Relaxed structures: Fd-3m NdPt2(100) on Pm-3m ScAl3(100)

5 cells of NdPt2(100) on 9 of ScAl3(100), with [031] along [010]; the film is strained by +0.0% and +0.0% in the plane and +0.1% along its normal. The learned potential PET-MAD placed the film on the substrate, for up to three pairs of terminations. DFT then relaxed up to 6 Å on each side of the interface, with the rest of the substrate held and the rest of the film rigid, and the same atoms of each slab alone.

The interface (81 Al, 30 Nd, 60 Pt and 27 Sc atoms), relaxed in r2SCAN+rVV10:
198
Lattice="12.2383 0 0 0 12.2383 0 0 0 38.4" pbc="T T F"
Sc 0 0.003 7.722
Sc 4.079 0.003 7.722
Sc 8.159 0.003 7.722
Al 2.039 2.045 7.7
Al 6.119 2.045 7.7
Al 10.198 2.045 7.7
Sc 0 4.083 7.722
Sc 4.079 4.083 7.722
Sc 8.159 4.083 7.722
Al 2.039 6.124 7.7
Al 6.119 6.124 7.7
Al 10.198 6.124 7.7
Sc 0 8.162 7.722
Sc 4.079 8.162 7.722
Sc 8.159 8.162 7.722
Al 2.039 10.204 7.7
Al 6.119 10.204 7.7
Al 10.198 10.204 7.7
Al 2.042 0.006 9.729
Al 6.121 0.006 9.729
Al 10.2 0.006 9.729
Al 0 2.043 9.729
Al 4.08 2.043 9.729
Al 8.159 2.043 9.729
Al 2.042 4.086 9.729
Al 6.121 4.086 9.729
Al 10.2 4.086 9.729
Al 0 6.122 9.729
Al 4.08 6.122 9.729
Al 8.159 6.122 9.729
Al 2.042 8.165 9.729
Al 6.121 8.165 9.729
Al 10.2 8.165 9.729
Al 0 10.202 9.729
Al 4.08 10.202 9.729
Al 8.159 10.202 9.729
Sc 0 0.001 11.803
Sc 4.079 0.001 11.803
Sc 8.159 0.001 11.803
Al 2.041 2.042 11.796
Al 6.12 2.042 11.796
Al 10.2 2.042 11.796
Sc 0 4.08 11.803
Sc 4.079 4.08 11.803
Sc 8.159 4.08 11.803
Al 2.041 6.121 11.796
Al 6.12 6.121 11.796
Al 10.2 6.121 11.796
Sc 0 8.16 11.803
Sc 4.079 8.16 11.803
Sc 8.159 8.16 11.803
Al 2.041 10.201 11.796
Al 6.12 10.201 11.796
Al 10.2 10.201 11.796
Al 2.026 0.008 13.85
Al 2.043 4.07 13.839
Al 4.084 6.11 13.827
Al 12.225 6.107 13.84
Al 2.033 8.163 13.818
Al 6.138 8.162 13.84
Al 10.177 8.162 13.842
Al 4.083 10.211 13.848
Al 12.224 10.217 13.841
Al 6.119 0.003 13.872
Al 10.19 0.001 13.875
Al 4.079 2.043 13.851
Al 8.159 2.033 13.876
Al 12.222 2.028 13.859
Al 6.123 4.069 13.859
Al 10.192 4.071 13.873
Al 8.164 6.111 13.866
Al 8.155 10.205 13.871
Sc 4.088 8.154 15.805
Sc 12.204 8.161 15.809
Sc 4.042 0.001 15.902
Al 2.036 2.038 15.916
Al 6.063 2.034 15.944
Sc 0.031 4.069 15.879
Sc 4.075 4.102 15.88
Sc 8.144 4.072 15.941
Al 2.032 6.146 15.862
Al 6.132 6.113 15.936
Sc 8.171 8.161 15.89
Al 2.029 10.176 15.881
Sc 8.155 12.214 15.947
Sc 12.215 12.231 15.929
Al 10.218 2.042 15.996
Al 10.207 6.086 16.043
Al 10.186 10.203 15.99
Al 6.095 10.211 16.052
Al 8.034 2.046 17.801
Al 1.996 8.152 17.827
Al 2.035 4.273 17.884
Al 4.069 6.276 17.933
Al 10.234 8.1 17.937
Al 6.124 8.165 17.861
Al 2.066 12.002 17.935
Al 0.052 6.231 18.029
Al 12.208 10.075 17.976
Al 0.265 2.049 18.07
Al 3.828 2.07 18.058
Al 10.391 3.908 18.143
Al 6.065 4.076 18.088
Al 8.055 6.015 18.091
Al 3.975 10.008 18.127
Al 5.857 0.104 18.173
Al 8.306 10.217 18.151
Al 10.236 0.165 18.274
Pt 8.016 0.188 19.359
Pt 10.195 6.024 19.422
Pt 6.104 10.15 19.386
Pt 3.936 4.309 19.453
Pt 8.166 8.086 19.47
Pt 0.179 12.079 19.499
Pt 5.591 2.08 19.819
Pt 1.764 9.695 19.777
Pt 2.422 6.765 19.85
Pt 10.955 2.195 19.982
Nd 8.265 3.335 20.447
Nd 0.603 4.476 20.604
Nd 5.528 7.103 20.692
Nd 10.699 9.53 20.746
Nd 3.548 11.996 20.673
Pt 0.89 1.525 21.695
Pt 3.416 2.704 21.684
Pt 5.691 4.171 21.711
Pt 8.114 5.815 21.651
Pt 10.725 0.228 21.773
Pt 0.825 7.811 21.754
Pt 3.336 8.822 21.772
Pt 8.259 11.301 21.764
Pt 10.686 6.436 21.924
Pt 5.788 10.181 21.951
Nd 6.144 1.03 22.47
Nd 3.216 5.746 22.643
Nd 0.915 10.815 22.587
Nd 8.12 8.453 22.731
Nd 10.667 3.393 22.826
Pt 7.682 3.469 23.548
Pt 2.754 0.932 23.623
Pt 1.512 3.381 23.609
Pt 8.911 0.953 23.665
Pt 6.344 5.846 23.714
Pt 0.336 5.868 23.661
Pt 5.123 8.276 23.718
Pt 11.292 8.304 23.724
Pt 3.89 10.719 23.698
Pt 10.047 10.718 23.709
Nd 4.567 3.347 24.529
Nd 11.937 0.928 24.579
Nd 9.388 5.929 24.606
Nd 2.083 8.336 24.582
Nd 6.95 10.851 24.672
Pt 4.558 0.339 25.585
Pt 7.006 1.56 25.587
Pt 9.453 2.786 25.585
Pt 11.901 4.008 25.587
Pt 2.11 5.234 25.585
Pt 4.558 6.455 25.587
Pt 7.006 7.682 25.585
Pt 9.454 8.903 25.587
Pt 11.901 10.129 25.585
Pt 2.111 11.351 25.587
Nd 2.11 2.165 26.519
Nd 7.006 4.612 26.519
Nd 11.901 7.06 26.519
Nd 4.558 9.508 26.519
Nd 9.453 11.956 26.519
Pt 5.117 2.273 27.469
Pt 10.012 4.721 27.469
Pt 2.669 7.168 27.469
Pt 7.565 9.616 27.469
Pt 0.222 12.064 27.469
Pt 11.223 2.296 27.669
Pt 3.881 4.743 27.669
Pt 8.776 7.191 27.669
Pt 1.433 9.639 27.669
Pt 6.328 12.086 27.669
Nd 8.235 2.134 28.542
Nd 0.892 4.582 28.542
Nd 5.787 7.029 28.542
Nd 10.682 9.477 28.542
Nd 3.339 11.925 28.542
Pt 10.61 0.31 29.474
Pt 0.929 1.584 29.491
Pt 3.267 2.758 29.474
Pt 5.824 4.031 29.491
Pt 8.163 5.206 29.474
Pt 10.72 6.479 29.491
Pt 0.82 7.653 29.474
Pt 3.377 8.927 29.491
Pt 5.715 10.101 29.474
Pt 8.272 11.374 29.491
Nd 5.458 1.555 30.576
Nd 10.353 4.002 30.576
Nd 3.01 6.45 30.576
Nd 7.905 8.898 30.576
Nd 0.562 11.345 30.576

The strained slab of Fd-3m NdPt2(100) alone (30 Nd and 60 Pt atoms), relaxed in r2SCAN+rVV10:
90
Lattice="12.2383 0 0 0 12.2383 0 0 0 24" pbc="T T F"
Pt 5.132 2.113 6.781
Pt 11.208 2.209 6.78
Pt 10.025 4.559 6.78
Pt 3.863 4.657 6.779
Pt 2.684 7.007 6.781
Pt 8.761 7.106 6.778
Pt 7.579 9.455 6.782
Pt 1.416 9.552 6.778
Pt 0.236 11.903 6.783
Pt 6.311 11.999 6.78
Nd 8.171 2.163 7.31
Nd 0.832 4.602 7.309
Nd 5.724 7.056 7.309
Nd 10.624 9.494 7.31
Nd 3.279 11.946 7.311
Pt 10.619 0.333 8.58
Pt 0.815 1.541 8.585
Pt 3.276 2.78 8.578
Pt 5.71 3.99 8.582
Pt 8.17 5.228 8.575
Pt 10.606 6.437 8.581
Pt 0.827 7.675 8.575
Pt 3.262 8.885 8.584
Pt 5.722 10.123 8.578
Pt 8.156 11.332 8.587
Nd 5.721 0.944 9.461
Nd 10.616 3.392 9.461
Nd 3.272 5.84 9.461
Nd 8.168 8.288 9.461
Nd 0.824 10.736 9.461
Pt 2.676 0.92 10.433
Pt 7.571 3.368 10.432
Pt 0.227 5.815 10.432
Pt 5.122 8.262 10.432
Pt 10.018 10.71 10.433
Pt 8.799 0.901 10.473
Pt 1.456 3.349 10.473
Pt 6.352 5.797 10.473
Pt 11.247 8.244 10.473
Pt 3.903 10.691 10.473
Nd 11.831 0.958 11.445
Nd 4.488 3.405 11.444
Nd 9.383 5.853 11.443
Nd 2.039 8.301 11.444
Nd 6.935 10.748 11.445
Pt 4.513 0.304 12.373
Pt 6.961 1.526 12.375
Pt 9.408 2.752 12.373
Pt 11.856 3.973 12.375
Pt 2.065 5.199 12.373
Pt 4.513 6.421 12.375
Pt 6.96 7.647 12.373
Pt 9.408 8.868 12.375
Pt 11.855 10.095 12.373
Pt 2.065 11.316 12.375
Nd 2.065 2.13 13.307
Nd 6.96 4.578 13.307
Nd 11.856 7.026 13.307
Nd 4.513 9.473 13.307
Nd 9.408 11.921 13.307
Pt 5.072 2.239 14.257
Pt 9.967 4.686 14.257
Pt 2.624 7.134 14.257
Pt 7.519 9.582 14.257
Pt 0.176 12.029 14.257
Pt 11.178 2.261 14.457
Pt 3.835 4.709 14.457
Pt 8.73 7.156 14.457
Pt 1.387 9.604 14.457
Pt 6.283 12.052 14.457
Nd 8.189 2.099 15.33
Nd 0.846 4.547 15.33
Nd 5.742 6.995 15.33
Nd 10.637 9.442 15.33
Nd 3.294 11.89 15.33
Pt 10.565 0.276 16.262
Pt 0.883 1.549 16.279
Pt 3.222 2.723 16.262
Pt 5.779 3.997 16.279
Pt 8.117 5.171 16.262
Pt 10.674 6.444 16.279
Pt 0.774 7.619 16.262
Pt 3.331 8.892 16.279
Pt 5.669 10.066 16.262
Pt 8.226 11.34 16.279
Nd 5.412 1.52 17.364
Nd 10.308 3.968 17.364
Nd 2.965 6.415 17.364
Nd 7.86 8.863 17.364
Nd 0.517 11.311 17.364

The interface (81 Al, 30 Nd, 60 Pt and 27 Sc atoms), relaxed in r2SCAN+rVV10:
198
Lattice="12.2383 0 0 0 12.2383 0 0 0 38.4" pbc="T T F"
Sc 0 0.003 7.69
Sc 4.079 0.003 7.69
Sc 8.159 0.003 7.69
Al 2.039 2.045 7.668
Al 6.119 2.045 7.668
Al 10.198 2.045 7.668
Sc 0 4.083 7.69
Sc 4.079 4.083 7.69
Sc 8.159 4.083 7.69
Al 2.039 6.124 7.668
Al 6.119 6.124 7.668
Al 10.198 6.124 7.668
Sc 0 8.162 7.69
Sc 4.079 8.162 7.69
Sc 8.159 8.162 7.69
Al 2.039 10.204 7.668
Al 6.119 10.204 7.668
Al 10.198 10.204 7.668
Al 2.042 0.006 9.697
Al 6.121 0.006 9.697
Al 10.2 0.006 9.697
Al 0 2.043 9.697
Al 4.08 2.043 9.697
Al 8.159 2.043 9.697
Al 2.042 4.086 9.697
Al 6.121 4.086 9.697
Al 10.2 4.086 9.697
Al 0 6.122 9.697
Al 4.08 6.122 9.697
Al 8.159 6.122 9.697
Al 2.042 8.165 9.697
Al 6.121 8.165 9.697
Al 10.2 8.165 9.697
Al 0 10.202 9.697
Al 4.08 10.202 9.697
Al 8.159 10.202 9.697
Sc 0 0.001 11.772
Sc 4.079 0.001 11.772
Sc 8.159 0.001 11.772
Al 2.041 2.042 11.764
Al 6.12 2.042 11.764
Al 10.2 2.042 11.764
Sc 0 4.08 11.772
Sc 4.079 4.08 11.772
Sc 8.159 4.08 11.772
Al 2.041 6.121 11.764
Al 6.12 6.121 11.764
Al 10.2 6.121 11.764
Sc 0 8.16 11.772
Sc 4.079 8.16 11.772
Sc 8.159 8.16 11.772
Al 2.041 10.201 11.764
Al 6.12 10.201 11.764
Al 10.2 10.201 11.764
Al 6.118 0.004 13.771
Al 10.202 0.023 13.764
Al 4.072 2.021 13.816
Al 0.003 2.062 13.823
Al 8.18 2.1 13.778
Al 6.125 4.116 13.798
Al 10.217 4.096 13.849
Al 8.19 6.122 13.829
Al -0.001 10.148 13.814
Al 4.072 10.179 13.835
Al 8.169 10.197 13.793
Al 2.039 12.217 13.791
Al 2.031 4.102 13.872
Al 0.001 6.118 13.92
Al 4.044 6.128 13.864
Al 2.055 8.089 13.927
Al 6.086 8.16 13.854
Al 10.207 8.151 13.851
Sc 8.239 0.143 15.728
Al 6.147 2.067 15.686
Al 6.09 6.093 15.747
Al 2.018 10.19 15.737
Sc 12.154 12.179 15.743
Al 2.03 1.964 15.848
Al 10.157 10.21 15.809
Al 6.166 10.296 15.755
Al 10.249 2.086 15.932
Sc 4.069 3.975 15.87
Sc 8.165 4.119 15.917
Al 10.187 6.143 15.893
Sc 8.068 8.146 15.887
Sc 4.091 12.203 15.858
Sc 0.05 4.056 16.01
Al 2.086 6.054 16.134
Sc 0.027 8.148 16.092
Sc 4.104 8.249 16.132
Al 6.186 0.333 17.651
Al 8.137 10.516 17.671
Al 1.948 11.934 17.679
Al 0.242 1.735 17.79
Al 4.327 5.942 17.754
Al 10.01 8.436 17.815
Al 8.353 2.025 17.94
Al 6.017 3.632 17.911
Al 10.198 4.299 17.986
Al 7.276 6.332 18.24
Al 12.019 10.456 18.238
Al 10.256 0.214 18.369
Al 5.309 10.157 18.355
Al 2.301 3.711 18.477
Al 0.196 5.588 18.682
Pt 0.098 8.085 18.831
Pt 8.068 4.119 19.152
Al 4.54 1.712 19.295
Al 2.395 7.032 19.338
Pt 4.805 7.832 19.274
Pt 2.106 1.171 19.524
Al 7.399 8.864 19.486
Pt 9.67 10.209 19.617
Nd 2.52 10.074 20.134
Nd 7.467 0.026 20.315
Nd 11.868 2.791 20.391
Nd 5.037 4.995 20.525
Nd 9.858 7.078 20.452
Pt 1.826 4.96 20.717
Pt 5.53 9.959 21.073
Pt 10.426 0.118 21.208
Pt 11.82 9.956 21.214
Pt 4.325 0.197 21.292
Pt 9.064 2.564 21.27
Pt 3.263 2.702 21.365
Pt 0.806 7.426 21.405
Pt 6.79 7.463 21.366
Pt 8.008 4.987 21.585
Nd 1.169 0.186 22.167
Nd 6.208 2.498 22.328
Nd 3.719 7.606 22.275
Nd 8.641 9.849 22.379
Nd 11.146 5.06 22.503
Pt 8.645 0.726 23.239
Pt 11.059 1.962 23.198
Pt 1.265 3.275 23.161
Pt 3.647 4.563 23.228
Pt 11.085 8.112 23.205
Pt 1.275 9.354 23.234
Pt 3.715 10.563 23.185
Pt 6.184 11.735 23.166
Pt 6.138 5.697 23.325
Pt 8.598 6.909 23.312
Nd 3.675 1.372 24.146
Nd 8.617 3.777 24.222
Nd 1.356 6.299 24.233
Nd 6.137 8.741 24.201
Nd 11.095 11.182 24.182
Pt 0.654 1.387 25.144
Pt 6.773 1.388 25.149
Pt 5.55 3.835 25.144
Pt 11.669 3.835 25.149
Pt 4.326 6.283 25.149
Pt 10.445 6.283 25.144
Pt 3.102 8.73 25.144
Pt 9.221 8.731 25.149
Pt 1.878 11.178 25.149
Pt 7.997 11.178 25.144
Nd 9.801 1.371 26.158
Nd 2.458 3.819 26.158
Nd 7.353 6.267 26.158
Nd 0.01 8.714 26.158
Nd 4.905 11.162 26.158
Pt 2.508 0.791 27.131
Pt 4.969 2.016 27.127
Pt 7.403 3.238 27.131
Pt 9.864 4.464 27.127
Pt 0.06 5.686 27.131
Pt 2.521 6.912 27.127
Pt 4.956 8.134 27.131
Pt 7.417 9.359 27.127
Pt 9.851 10.581 27.131
Pt 0.074 11.807 27.127
Nd 7.317 0.136 28.105
Nd 12.212 2.583 28.105
Nd 4.869 5.031 28.105
Nd 9.764 7.479 28.105
Nd 2.421 9.926 28.105
Pt 4.394 0.179 29.06
Pt 10.512 0.217 29.067
Pt 9.289 2.627 29.06
Pt 3.169 2.665 29.067
Pt 1.946 5.074 29.06
Pt 8.064 5.112 29.067
Pt 6.842 7.522 29.06
Pt 0.721 7.56 29.067
Pt 5.616 10.008 29.067
Pt 11.737 9.97 29.06
Nd 1.085 0.081 30.32
Nd 5.98 2.529 30.32
Nd 10.875 4.976 30.32
Nd 3.532 7.424 30.32
Nd 8.428 9.872 30.32
Pt 8.312 0.621 30.61
Pt 0.969 3.069 30.61
Pt 5.864 5.516 30.61
Pt 10.759 7.964 30.61
Pt 3.416 10.412 30.61

The strained slab of Fd-3m NdPt2(100) alone (30 Nd and 60 Pt atoms), relaxed in r2SCAN+rVV10:
90
Lattice="12.2383 0 0 0 12.2383 0 0 0 25.6" pbc="T T F"
Nd 8.075 7.633 7.174
Pt 9.552 10.529 7.704
Pt 2.177 0.651 7.815
Pt 7.049 3.073 7.771
Pt 4.644 7.872 7.77
Pt 10.611 8.074 8.003
Nd 4.745 4.932 8.216
Nd 2.55 9.962 8.219
Nd 7.453 0.151 8.259
Nd 0.028 2.63 8.434
Pt 7.873 5.152 9.174
Pt 4.361 0.253 9.346
Pt 10.5 0.251 9.268
Pt 3.173 2.645 9.296
Pt 9.329 2.843 9.3
Pt 1.657 5.065 9.328
Pt 0.801 7.585 9.279
Pt 5.607 9.984 9.261
Pt 11.815 10.147 9.297
Nd 10.69 5.712 9.499
Pt 6.666 7.575 9.506
Nd 8.686 9.671 10.133
Nd 1.232 0.092 10.336
Nd 6.128 2.567 10.315
Nd 3.616 7.448 10.348
Pt 8.623 0.801 11.162
Pt 11.084 1.995 11.224
Pt 1.3 3.157 11.225
Pt 3.687 4.462 11.193
Pt 6.125 5.588 11.197
Pt 1.333 9.377 11.198
Pt 3.781 10.561 11.207
Pt 6.221 11.777 11.178
Pt 8.549 6.832 11.297
Pt 11.149 8.169 11.275
Nd 8.791 3.882 12.069
Nd 1.095 6.147 12.084
Nd 3.707 1.367 12.209
Nd 6.157 8.778 12.236
Nd 11 11.179 12.159
Pt 0.666 1.368 13.122
Pt 6.785 1.369 13.127
Pt 5.562 3.816 13.122
Pt 11.681 3.816 13.127
Pt 4.338 6.264 13.127
Pt 10.457 6.263 13.122
Pt 3.114 8.711 13.122
Pt 9.233 8.711 13.127
Pt 1.89 11.159 13.127
Pt 8.009 11.159 13.122
Nd 9.813 1.352 14.137
Nd 2.47 3.8 14.137
Nd 7.365 6.248 14.137
Nd 0.022 8.695 14.137
Nd 4.917 11.143 14.137
Pt 2.52 0.771 15.11
Pt 4.981 1.997 15.105
Pt 7.415 3.219 15.11
Pt 9.876 4.445 15.105
Pt 0.072 5.667 15.11
Pt 2.533 6.892 15.105
Pt 4.968 8.114 15.11
Pt 7.428 9.34 15.105
Pt 9.863 10.562 15.11
Pt 0.086 11.788 15.105
Nd 7.329 0.117 16.083
Nd 12.224 2.564 16.083
Nd 4.881 5.012 16.083
Nd 9.776 7.46 16.083
Nd 2.433 9.907 16.083
Pt 4.406 0.16 17.038
Pt 10.524 0.198 17.045
Pt 3.181 2.646 17.045
Pt 9.301 2.607 17.038
Pt 1.958 5.055 17.038
Pt 8.076 5.093 17.045
Pt 0.733 7.541 17.045
Pt 6.854 7.503 17.038
Pt 5.628 9.989 17.045
Pt 11.749 9.95 17.038
Nd 1.096 0.062 18.298
Nd 5.992 2.51 18.298
Nd 10.887 4.957 18.298
Nd 3.544 7.405 18.298
Nd 8.439 9.853 18.298
Pt 8.323 0.602 18.588
Pt 0.98 3.05 18.588
Pt 5.876 5.497 18.588
Pt 10.771 7.945 18.588
Pt 3.428 10.393 18.588

The interface (81 Al, 30 Nd, 60 Pt and 27 Sc atoms), relaxed in r2SCAN+rVV10:
198
Lattice="12.2383 0 0 0 12.2383 0 0 0 38.4" pbc="T T F"
Al 2.038 0.002 7.607
Al 6.117 0.002 7.607
Al 10.197 0.002 7.607
Al 0.001 2.037 7.608
Al 4.08 2.037 7.608
Al 8.159 2.037 7.608
Al 2.038 4.082 7.607
Al 6.117 4.082 7.607
Al 10.197 4.082 7.607
Al 0.001 6.117 7.608
Al 4.08 6.117 7.608
Al 8.159 6.117 7.608
Al 2.038 8.161 7.607
Al 6.117 8.161 7.607
Al 10.197 8.161 7.607
Al 0.001 10.196 7.608
Al 4.08 10.196 7.608
Al 8.159 10.196 7.608
Al 2.039 2.041 9.649
Al 6.118 2.041 9.649
Al 10.198 2.041 9.649
Al 2.039 6.12 9.649
Al 6.118 6.12 9.649
Al 10.198 6.12 9.649
Al 2.039 10.2 9.649
Al 6.118 10.2 9.649
Al 10.198 10.2 9.649
Sc 4.077 -0.001 9.707
Sc 8.157 -0.001 9.707
Sc 12.236 -0.001 9.707
Sc 4.077 4.078 9.707
Sc 8.157 4.078 9.707
Sc 12.236 4.078 9.707
Sc 4.077 8.158 9.707
Sc 8.157 8.158 9.707
Sc 12.236 8.158 9.707
Al 2.04 0.001 11.737
Al 6.12 0.001 11.737
Al 10.199 0.001 11.737
Al 4.077 2.039 11.737
Al 8.157 2.039 11.737
Al 12.236 2.039 11.737
Al 2.04 4.08 11.737
Al 6.12 4.08 11.737
Al 10.199 4.08 11.737
Al 4.077 6.118 11.737
Al 8.157 6.118 11.737
Al 12.236 6.118 11.737
Al 2.04 8.159 11.737
Al 6.12 8.159 11.737
Al 10.199 8.159 11.737
Al 4.077 10.198 11.737
Al 8.157 10.198 11.737
Al 12.236 10.198 11.737
Sc 8.15 0.004 13.77
Sc 12.232 0.002 13.778
Al 2.05 2.019 13.822
Al 10.195 2.042 13.776
Al 6.122 2.056 13.784
Sc 0.007 4.053 13.795
Sc 4.07 4.079 13.781
Sc 8.178 4.095 13.797
Al 2.025 6.117 13.799
Al 6.117 6.119 13.792
Al 10.215 6.12 13.798
Sc 4.066 8.148 13.801
Sc 8.159 8.156 13.769
Sc 12.231 8.172 13.782
Al 2.043 10.197 13.768
Al 6.113 10.184 13.779
Al 10.181 10.203 13.806
Sc 4.089 12.229 13.79
Al 6.152 0.021 15.783
Al 10.126 0.051 15.849
Al 6.092 4.095 15.848
Al 8.177 6.181 15.842
Al 2 8.188 15.848
Al 12.2 10.248 15.796
Al 0.01 1.961 15.874
Al 4.092 2.059 15.878
Al 8.171 2.074 15.852
Al 2.043 4.05 15.87
Al 10.277 4.053 15.881
Al 0.019 6.126 15.862
Al 4.041 6.066 15.871
Al 6.14 8.138 15.855
Al 10.19 8.155 15.883
Al 8.093 10.146 15.875
Al 4.099 10.189 15.868
Al 2.082 12.141 15.886
Al 10.015 10.313 17.702
Al 2.148 1.763 17.808
Sc 8.241 4.245 17.836
Al 6.062 6.106 17.784
Sc 4.015 8.1 17.826
Sc 4.409 0 17.927
Sc 7.952 0.026 17.927
Al 6.218 2.261 17.861
Al 10.507 6.146 17.915
Al 1.875 6.156 17.855
Sc 12.234 8.489 17.943
Sc 12.139 12.152 17.862
Sc 0.107 3.824 17.988
Al 6.124 9.936 17.958
Al 10.073 1.994 18.104
Sc 3.914 4.109 18.075
Sc 8.284 7.968 18.15
Al 2.215 10.365 18.298
Pt 8.053 2.466 19.795
Pt 5.836 7.63 19.794
Pt 4.325 10.012 19.831
Pt 2.833 0.148 19.92
Pt 9.609 0.193 19.909
Pt 6.767 5.037 19.926
Pt 2.019 2.744 19.985
Pt 0.85 5.191 20.001
Pt 10.598 9.909 19.974
Pt 11.499 7.338 20.051
Nd 9.877 4.934 20.747
Nd 2.49 7.599 20.728
Nd 5.082 2.485 20.765
Nd 7.515 10.069 20.759
Nd 0.117 0.211 20.976
Pt 7.5 0.697 21.822
Pt 4.961 5.843 21.843
Pt 4.958 11.846 21.81
Pt 9.86 2.051 21.883
Pt 0.131 3.293 21.896
Pt 2.613 4.487 21.893
Pt 7.487 6.847 21.871
Pt 9.821 8.211 21.908
Pt 0.105 9.272 21.916
Pt 2.569 10.533 21.891
Nd 5.011 8.759 22.718
Nd 2.607 1.452 22.848
Nd 7.443 3.866 22.767
Nd 0.096 6.299 22.843
Nd 9.867 11.192 22.873
Pt 4.446 3.873 23.74
Pt 5.66 1.415 23.751
Pt 11.749 1.403 23.76
Pt 10.508 3.841 23.802
Pt 3.153 6.294 23.802
Pt 9.312 6.297 23.777
Pt 1.964 8.739 23.802
Pt 8.021 8.723 23.792
Pt 0.716 11.184 23.771
Pt 6.786 11.167 23.758
Nd 8.654 1.447 24.708
Nd 1.324 3.882 24.736
Nd 6.202 6.336 24.697
Nd 11.11 8.763 24.735
Nd 3.774 11.194 24.7
Pt 1.34 0.781 25.694
Pt 3.788 2.002 25.696
Pt 6.236 3.229 25.694
Pt 8.684 4.45 25.696
Pt 11.131 5.676 25.694
Pt 1.341 6.898 25.696
Pt 3.788 8.124 25.694
Pt 6.236 9.345 25.696
Pt 8.683 10.572 25.694
Pt 11.131 11.793 25.696
Nd 6.236 0.16 26.628
Nd 11.131 2.607 26.628
Nd 3.788 5.055 26.628
Nd 8.683 7.503 26.628
Nd 1.34 9.95 26.628
Pt 9.242 0.268 27.578
Pt 1.899 2.715 27.578
Pt 6.795 5.163 27.578
Pt 11.69 7.611 27.578
Pt 4.347 10.058 27.578
Pt 3.11 0.29 27.778
Pt 8.006 2.738 27.778
Pt 0.663 5.186 27.778
Pt 5.558 7.633 27.778
Pt 10.453 10.081 27.778
Nd 0.122 0.128 28.651
Nd 5.017 2.576 28.651
Nd 9.912 5.024 28.651
Nd 2.569 7.471 28.651
Nd 7.465 9.919 28.651
Pt 7.392 0.753 29.583
Pt 9.95 2.026 29.6
Pt 0.05 3.2 29.583
Pt 2.607 4.474 29.6
Pt 4.945 5.648 29.583
Pt 7.502 6.921 29.6
Pt 9.84 8.096 29.583
Pt 0.159 9.369 29.6
Pt 2.497 10.543 29.583
Pt 5.054 11.817 29.6
Nd 2.24 1.997 30.684
Nd 7.135 4.445 30.684
Nd 12.031 6.892 30.684
Nd 4.688 9.34 30.684
Nd 9.583 11.788 30.684
